Relaxed structures from a DFT study of an O vacancy in a stack of amorphous SiO2 between Mo(110) electrodes with 1.8 more O per nm²

They can include metastable forms and reference structures, such as a clean host or a free molecule. Learned potentials proposed many of the starting structures, and made any amorphous part.

A periodic cell (Mo80O88Si42), relaxed in HSE06:
210
Lattice="10.3305 0 0 -0.961 10.8722 0 0.6395 -0.0669 28.3016" pbc="T T T"
Mo 0.241 2.356 0.031
Mo 5.09 6.384 0.017
Mo 2.509 7.138 0.042
Mo 7.514 8.421 0.02
Mo 8.131 0.373 0.068
Mo 2.947 1.669 0.146
Mo 7.988 2.98 0.062
Mo 5.323 3.731 0.07
Mo 7.707 5.791 0.148
Mo 2.109 9.772 0.096
Mo -0.467 10.603 0.101
Mo 3.866 5.406 2.144
Mo 6.244 7.465 2.137
Mo 8.686 9.447 2.147
Mo 6.037 10.188 2.145
Mo 9.37 1.32 2.223
Mo 6.727 2.02 2.197
Mo 4.128 2.692 2.21
Mo 1.445 3.38 2.188
Mo 9.163 4.007 2.203
Mo 6.525 4.732 2.189
Mo 1.218 6.07 2.19
Mo 8.948 6.731 2.152
Mo 3.654 8.105 2.226
Mo 1.004 8.807 2.181
Mo 3.427 10.809 2.165
Mo 1.674 0.649 2.257
Mo 8.186 0.303 4.385
Mo 5.558 0.977 4.398
Mo 2.896 1.652 4.405
Mo 0.24 2.362 4.434
Mo 7.955 3.023 4.417
Mo 5.304 3.701 4.415
Mo 2.658 4.373 4.396
Mo 0.02 5.072 4.428
Mo 7.704 5.733 4.399
Mo 5.062 6.41 4.403
Mo 2.426 7.092 4.386
Mo -0.223 7.77 4.394
Mo 7.467 8.455 4.377
Mo 4.822 9.126 4.375
Mo 2.173 9.817 4.425
Mo -0.461 10.508 4.422
Mo 6.264 7.45 6.547
Mo 1.676 0.667 6.644
Mo 6.73 2.011 6.65
Mo 4.077 2.681 6.636
Mo 1.459 3.365 6.627
Mo 6.512 4.69 6.611
Mo 3.835 5.411 6.594
Mo 8.888 6.794 6.618
Mo 3.624 8.098 6.631
Mo 0.99 8.794 6.577
Mo 8.663 9.498 6.631
Mo 6.043 10.126 6.619
Mo 3.42 10.843 6.551
Mo 9.383 1.34 6.677
Mo 9.127 4.061 6.662
Mo 1.216 6.074 6.659
Mo 5.536 0.892 8.654
Mo 2.954 1.558 8.702
Mo -0.045 5.031 8.744
Mo 7.678 5.904 8.7
Mo 5.115 6.367 8.652
Mo -0.276 7.855 8.738
Mo 4.801 9.2 8.684
Mo 2.139 9.78 8.667
Mo 8.242 0.432 8.763
Mo 2.487 7.178 8.843
Mo -0.428 10.346 8.826
Mo 0.173 2.504 8.851
Mo 7.834 2.963 8.864
Mo 5.217 3.87 8.876
Mo 2.606 4.266 8.869
Mo 7.363 8.453 8.911
O 1.852 2.67 9.934
O 9.325 6.225 10.217
O 9.825 0.693 10.304
O 4.059 6.889 10.398
O 6.514 3.281 10.504
Si 4.239 5.289 10.836
O 7.053 8.512 10.807
Si 1.216 8.923 10.763
O 2.686 4.953 11.318
O 0.67 7.641 11.638
Si 9.796 6.568 11.769
Si 9.777 0.653 11.952
Si 6.54 3.98 11.979
O 1.682 9.881 11.989
O 5.282 4.995 12.095
O 8.1 4.506 12.267
Si 7.597 8.639 12.312
O 0.242 5.252 12.374
O 8.905 1.905 12.473
O 8.327 10.082 12.455
O 0.879 0.877 12.6
Si 1.766 4.741 12.629
O 8.604 7.359 12.569
O 1.895 3.194 13.061
O 4.015 9.951 13.065
O 6.71 2.939 13.252
Si 8.351 3.19 13.274
O 6.391 8.697 13.401
Si 2.431 10.152 13.364
Si 1.718 1.711 13.674
O 2.381 5.603 13.833
O 3.052 0.806 13.87
Si 5.14 9.427 14.11
O 2.012 9.087 14.53
O 9.201 3.486 14.618
O 5.537 10.777 14.918
O 0.947 1.93 15.094
O 4.434 8.357 15.104
Si 2.389 5.336 15.423
O 5.433 2.423 15.482
Si 0.078 3.168 15.706
Si 2.91 8.332 15.663
O 3.754 4.536 15.769
Si 6.289 1.113 15.945
O 1.064 4.468 15.858
O 2.398 6.836 16.037
O 7.772 1.567 16.358
Si 4.936 3.658 16.41
O 6.253 4.532 16.849
O 2.833 9.208 17.014
O 9.807 2.737 17.171
O 5.561 0.633 17.307
O 5.154 6.81 17.515
Si 8.731 1.582 17.644
O 9.448 0.15 17.81
O 4.335 3.003 17.763
O 0.407 9.734 17.775
Si 6.346 5.727 17.936
O 3.142 0.737 18.141
Si 1.954 10.009 18.084
O 7.895 6.2 18.16
Si 4.555 1.491 18.257
Si 9.419 10.029 18.65
O 8.71 8.594 18.867
O 7.864 1.763 19.033
Si 4.424 6.609 18.989
O 2.853 6.201 19.142
O 0.156 6.619 19.201
Si 8.89 7.019 19.188
O 5.545 5.444 19.37
O 2.382 9.512 19.539
O 5.262 1.524 19.707
O 4.707 7.972 19.762
O -0.494 10.743 20.046
Si 6.782 1.109 20.086
Si 1.522 6.398 20.096
O 5.873 10.355 20.14
O 8.333 6.757 20.67
Si 5.222 9.043 20.83
O 1.296 5.147 21.085
O 1.849 7.604 21.122
Si 2.361 9.134 21.094
O 7.042 1.648 21.581
Si -0.158 10.706 21.629
O 6.391 8.345 21.691
O 3.864 9.376 21.682
Si 7.429 7.12 21.935
O 1.269 10.002 21.89
O 0.942 1.29 22.301
O 8.915 9.923 22.286
O 6.664 5.794 22.398
Si 1.159 4.657 22.617
O 10.19 3.674 22.657
O 2.425 3.69 22.985
Si 7.392 1.638 23.14
O 8.366 7.576 23.173
O 8.958 1.367 23.346
Si 10.344 2.182 23.273
O 4.814 4.459 23.539
Si 8.532 9.11 23.619
O 7.148 3.087 23.777
Si 5.908 5.594 23.797
O 1.112 5.802 23.758
O 6.556 0.588 24.043
Si 3.503 3.796 24.172
O 5.189 6.955 24.215
O 7.222 9.524 24.476
O 9.836 9.28 24.574
O 0.529 2.357 24.802
O 3.912 2.404 24.877
O 4.523 9.28 24.935
O 6.925 5.231 25.031
O 2.671 7.29 24.984
Si 5.851 10.204 25.029
Si 4.195 7.72 25.213
Si 7.246 3.668 25.27
Si 1.75 5.874 25.307
O 2.954 4.744 25.385
O 8.644 3.29 26.002
O 0.422 4.821 25.951
Si 10.361 3.204 26.116
Si 9.902 9.054 26.138
O 6.07 3.022 26.193
Si 4.496 2.377 26.415
O 6.015 10.541 26.633
O 9.392 7.601 26.661
O 4.677 7.437 26.788
O 1.021 9.307 26.862
O 1.674 6.433 26.991
O 8.902 10.052 26.987
Mo 0.699 4.917 28.174
Mo 5.373 9.054 28.21
Mo 6.116 0.799 28.295
Mo 3.335 4.183 28.298
Mo 0.489 7.564 28.281
